Relaxed crystal structures

RbAuO2 (Cmcm), relaxed in HSE06:
{"group": "Cmcm", "cell": {"a": 4.799, "b": 12.289, "c": 5.997}, "sites": [["Rb", "4c", 0, 0.1992, 0.25], ["Au", "4c", 0, 0.4979, 0.25], ["O", "8f", 0, 0.3932, -0.0042]]}

LuAuO2 (P63/mmc), relaxed in HSE06:
{"group": "P6_3/mmc", "cell": {"a": 3.473, "c": 12.093}, "sites": [["Au", "2c", "1/3", "2/3", 0.25], ["Lu", "2a", 0, 0, 0], ["O", "4f", "1/3", "2/3", 0.0828]]}

TlLuO2 (R-3m), relaxed in HSE06:
{"group": "R-3m", "cell": {"a": 3.407, "c": 19.437}, "sites": [["Tl", "3a", 0, 0, 0], ["Lu", "3b", 0, 0, 0.5], ["O", "6c", 0, 0, 0.2234]]}

LuAgO2 (P63/mmc), relaxed in HSE06:
{"group": "P6_3/mmc", "cell": {"a": 3.427, "c": 12.443}, "sites": [["Ag", "2c", "1/3", "2/3", 0.25], ["Lu", "2a", 0, 0, 0], ["O", "4f", "1/3", "2/3", 0.0839]]}

BaPtO2 (Cmcm), relaxed in HSE06:
{"group": "Cmcm", "cell": {"a": 4.606, "b": 10.952, "c": 6.115}, "sites": [["Ba", "4c", 0, 0.1895, 0.25], ["Pt", "4c", 0, 0.4936, 0.25], ["O", "8f", 0, 0.3776, -0.0103]]}

CaPtO2 (C2/m), relaxed in HSE06:
{"group": "C2/m", "cell": {"a": 6.844, "b": 3.132, "c": 6.184, "beta": 126.5}, "sites": [["Ca", "2d", 0, 0.5, 0.5], ["Pt", "2a", 0, 0, 0], ["O", "4i", 0.3243, 0, 0.7398]]}

LuAuO2 (R-3m), relaxed in HSE06:
{"group": "R-3m", "cell": {"a": 3.472, "c": 54.427}, "sites": [["Au", "3a", 0, 0, 0], ["Au", "6c", 0, 0, 0.2222], ["Lu", "3b", 0, 0, 0.5], ["Lu", "6c", 0, 0, 0.3889], ["O", "6c", 0, 0, 0.0372], ["O", "6c", 0, 0, 0.1851], ["O", "6c", 0, 0, 0.2594]]}
